Relaxed surfaces of Hf2Sb3 (P4/nmm)

Miller indices refer to the conventional cell with roughly a = 4.0 Å, c = 14.8 Å. A slab's termination, or an adsorbate's site, needn't be the most stable one. Unless it was free, the lattice is the bulk crystal's, which may come from another functional.

A (001) slab (4 Hf and 6 Sb atoms), relaxed in r2SCAN+rVV10 with the first 3 atoms held:
10
Lattice="4.0303 0 0 0 4.0303 0 0 0 27.4587" pbc="T T F"
Sb 2.015 0 11.284
Sb 0 2.015 13.379
Hf 2.015 0 14.398
Sb 0 2.015 7.481
Hf 2.015 0 8.402
Hf 0 2.015 10.395
Sb 0 0 16.664
Sb 2.015 2.015 16.664
Hf 0 2.015 18.909
Sb 2.015 0 19.957

A (001) slab (8 Hf and 12 Sb atoms), relaxed in r2SCAN+rVV10:
20
Lattice="4.0303 0 0 0 8.0605 0 0 0 29.5538" pbc="T T F"
Sb 0 7.708 7.422
Sb 2.015 5.633 7.622
Hf 2.015 7.847 9.734
Hf 2.015 4.015 10.099
Sb 0 1.938 10.371
Sb 0 6.016 10.839
Sb 2.015 8.05 12.895
Sb 2.015 4.016 12.966
Hf 0 1.974 13.708
Hf 0 6.065 13.769
Hf 2.015 0.041 15.846
Hf 2.015 4.011 15.785
Sb 0 6.059 16.588
Sb 0 2.026 16.659
Sb 2.015 4.059 18.714
Sb 2.015 0.077 19.183
Hf 0 6.061 19.455
Hf 0 2.228 19.82
Sb 0 4.443 21.932
Sb 2.015 2.368 22.131

A (111) slab (16 Hf and 24 Sb atoms), relaxed in r2SCAN+rVV10:
40
Lattice="5.6997 0 0 2.8498 14.8302 0 0 0 25.3141" pbc="T T F"
Sb 4.275 2.841 7.617
Hf 1.425 2.039 8.002
Sb 1.425 5.122 7.991
Sb 2.828 14.269 8.129
Sb 5.721 14.269 8.129
Hf 4.275 5.69 8.608
Sb 4.275 8.571 8.596
Hf 7.125 7.793 8.927
Sb 7.125 10.766 9.139
Hf 4.275 11.704 9.514
Hf 4.275 1.371 10.285
Sb 1.425 2.352 10.711
Sb 4.275 4.386 11.088
Hf 1.425 5.324 11.067
Sb 2.857 13.748 11.172
Sb 5.693 13.748 11.172
Hf 4.275 7.292 11.394
Sb 7.125 8.154 11.707
Sb 4.275 10.252 12.017
Hf 7.125 11.272 12.111
Hf 1.425 0.82 13.203
Sb 4.275 1.84 13.297
Sb 1.425 3.938 13.607
Hf 4.275 4.8 13.92
Sb 2.843 13.174 14.142
Sb 5.707 13.174 14.142
Hf 1.425 6.768 14.247
Sb 4.275 7.706 14.226
Sb 7.125 9.74 14.603
Hf 4.275 10.721 15.029
Hf 4.275 0.388 15.801
Sb 1.425 1.326 16.175
Hf 1.425 4.299 16.387
Sb 4.275 3.521 16.718
Hf 4.275 6.402 16.706
Sb 2.871 12.653 17.185
Sb 5.678 12.653 17.185
Sb 1.425 6.97 17.323
Hf 7.125 10.053 17.312
Sb 4.275 9.251 17.697

A (110) slab (32 Hf and 48 Sb atoms), relaxed in r2SCAN+rVV10 with the first 36 atoms held:
80
Lattice="11.3993 0 0 0 14.5538 0 0 0 26.3993" pbc="T T F"
Hf 1.425 2.271 11.775
Hf 7.125 2.271 11.775
Sb 4.275 3.29 11.775
Sb 9.974 3.29 11.775
Sb 1.425 5.385 11.775
Sb 7.125 5.385 11.775
Hf 4.275 6.277 11.775
Hf 9.974 6.277 11.775
Hf 1.425 8.277 11.775
Hf 7.125 8.277 11.775
Sb 4.275 9.169 11.775
Sb 9.974 9.169 11.775
Sb 1.425 11.264 11.775
Sb 7.125 11.264 11.775
Hf 4.275 12.283 11.775
Hf 9.974 12.283 11.775
Sb 0 0 13.2
Sb 2.85 0 13.2
Sb 5.7 0 13.2
Sb 8.549 0 13.2
Hf 4.275 2.271 14.625
Hf 9.974 2.271 14.625
Sb 1.425 3.29 14.625
Sb 7.125 3.29 14.625
Sb 4.275 5.385 14.625
Sb 9.974 5.385 14.625
Hf 1.425 6.277 14.625
Hf 7.125 6.277 14.625
Hf 4.275 8.277 14.625
Hf 9.974 8.277 14.625
Sb 1.425 9.169 14.625
Sb 7.125 9.169 14.625
Sb 4.275 11.264 14.625
Sb 9.974 11.264 14.625
Hf 1.425 12.283 14.625
Hf 7.125 12.283 14.625
Sb 8.558 14.45 7.346
Sb 11.391 14.45 7.346
Sb 4.275 5.552 8.701
Sb 1.409 9.047 8.733
Sb 7.141 9.047 8.733
Sb 1.435 3.254 8.841
Sb 7.115 3.254 8.841
Sb 9.974 5.435 8.756
Sb 4.275 11.33 8.778
Sb 9.974 11.223 8.928
Hf 9.974 2.281 9.066
Hf 1.433 6.252 9.142
Hf 7.116 6.252 9.142
Hf 9.974 8.224 9.141
Hf 4.275 8.349 9.147
Hf 1.389 12.155 9.131
Hf 7.161 12.155 9.131
Hf 4.275 2.508 9.194
Sb 2.871 0.012 9.935
Sb 5.679 0.012 9.935
Sb 0.022 14.545 10.258
Sb 8.527 14.545 10.258
Sb 2.828 0.009 16.142
Sb 5.722 0.009 16.142
Sb 8.57 14.542 16.465
Sb 11.379 14.542 16.465
Hf 9.974 12.046 17.206
Hf 1.461 2.399 17.269
Hf 7.089 2.399 17.269
Hf 9.974 6.205 17.253
Hf 4.275 6.33 17.258
Hf 1.417 8.302 17.257
Hf 7.133 8.302 17.257
Hf 4.275 12.273 17.333
Sb 4.275 3.331 17.471
Sb 9.974 3.224 17.622
Sb 4.275 9.118 17.644
Sb 1.415 11.3 17.558
Sb 7.134 11.3 17.558
Sb 1.441 5.507 17.666
Sb 7.108 5.507 17.666
Sb 9.974 9.002 17.698
Sb 2.858 0.104 19.054
Sb 5.692 0.104 19.054

A (112) slab (16 Hf and 24 Sb atoms), relaxed in r2SCAN+rVV10 with the first 14 atoms held:
40
Lattice="5.6997 0 0 0 15.63 0 0 0 25.4761" pbc="T T F"
Sb 1.425 9.969 10.779
Hf 4.275 10.917 11.151
Sb 4.275 3.455 11.289
Hf 1.425 4.286 11.614
Hf 4.275 6.148 12.344
Sb 1.425 6.979 12.669
Hf 1.425 15.147 12.807
Sb 4.275 0.465 13.179
Sb 0 12.512 13.306
Sb 2.85 12.512 13.306
Sb 4.275 8.929 13.433
Hf 1.425 9.878 13.805
Sb 1.425 2.416 13.943
Hf 4.275 3.246 14.268
Sb 2.876 14.628 7.639
Sb 5.673 14.628 7.639
Sb 4.275 2.478 7.769
Hf 1.425 1.583 7.945
Sb 4.275 10.938 8.188
Sb 1.425 4.639 8.513
Hf 1.425 11.965 8.678
Hf 4.275 5.193 9.149
Sb 4.275 7.998 9.714
Hf 1.425 7.098 9.895
Hf 4.275 0.548 10.119
Sb 0.001 13.615 10.563
Sb 2.848 13.615 10.563
Sb 1.425 1.478 10.676
Hf 1.425 5.181 15.028
Sb 4.275 6.007 15.298
Hf 4.275 14.155 15.328
Sb 1.425 14.977 15.839
Hf 4.275 8.985 16.144
Sb 1.425 8.068 16.208
Sb 0.022 11.513 16.267
Sb 2.828 11.513 16.267
Hf 1.425 2.132 16.677
Sb 4.275 1.253 16.785
Hf 4.275 3.995 17.25
Sb 1.425 4.61 17.99

A (110) slab (32 Hf and 48 Sb atoms), relaxed in r2SCAN+rVV10:
80
Lattice="5.6997 0 0 0 29.1075 0 0 0 26.3993" pbc="T T F"
Sb 4.275 3.246 7.525
Sb 1.425 11.307 7.525
Sb 1.425 5.595 7.562
Sb 4.275 8.959 7.562
Hf 1.425 2.569 8.064
Hf 4.275 6.165 8.089
Hf 1.425 8.388 8.089
Hf 4.275 11.985 8.064
Sb 2.871 0.022 8.599
Sb 5.678 0.022 8.599
Sb 0.022 14.531 8.599
Sb 2.828 14.531 8.599
Sb 4.275 20.028 9.951
Sb 1.425 23.634 9.951
Sb 1.425 17.81 10.163
Sb 4.275 25.851 10.163
Hf 4.275 2.29 10.418
Hf 1.425 12.263 10.418
Hf 4.275 16.811 10.368
Hf 1.425 20.809 10.404
Hf 4.275 22.853 10.404
Hf 1.425 26.85 10.368
Hf 1.425 6.3 10.577
Hf 4.275 8.254 10.577
Sb 1.425 3.324 10.684
Sb 4.275 11.23 10.684
Sb 4.275 5.361 10.766
Sb 1.425 9.192 10.766
Sb 0.009 0.03 11.688
Sb 2.841 0.03 11.688
Sb 2.858 14.524 11.688
Sb 5.691 14.524 11.688
Hf 4.275 20.827 12.918
Hf 1.425 22.834 12.918
Hf 1.425 16.798 13.01
Hf 4.275 26.864 13.01
Sb 4.275 17.809 13.077
Sb 1.425 19.929 13.078
Sb 4.275 23.732 13.078
Sb 1.425 25.852 13.077
Sb 4.275 3.255 13.322
Sb 1.425 5.376 13.321
Sb 4.275 9.178 13.321
Sb 1.425 11.298 13.322
Hf 1.425 2.244 13.389
Hf 4.275 12.31 13.389
Hf 4.275 6.274 13.481
Hf 1.425 8.28 13.481
Sb 0.009 14.584 14.712
Sb 2.841 14.584 14.712
Sb 2.858 29.078 14.712
Sb 5.691 29.078 14.712
Sb 4.275 19.915 15.634
Sb 1.425 23.746 15.634
Sb 1.425 17.878 15.715
Sb 4.275 25.783 15.715
Hf 1.425 20.854 15.823
Hf 4.275 22.808 15.823
Hf 4.275 2.258 16.032
Hf 1.425 6.255 15.995
Hf 4.275 8.299 15.995
Hf 1.425 12.296 16.032
Hf 4.275 16.844 15.981
Hf 1.425 26.817 15.981
Sb 1.425 3.257 16.237
Sb 4.275 11.297 16.237
Sb 4.275 5.474 16.448
Sb 1.425 9.08 16.448
Sb 2.871 14.576 17.801
Sb 5.678 14.576 17.801
Sb 0.022 29.085 17.801
Sb 2.828 29.085 17.801
Hf 1.425 17.123 18.335
Hf 4.275 20.719 18.31
Hf 1.425 22.942 18.31
Hf 4.275 26.538 18.335
Sb 1.425 20.149 18.837
Sb 4.275 23.512 18.837
Sb 4.275 17.8 18.875
Sb 1.425 25.861 18.875
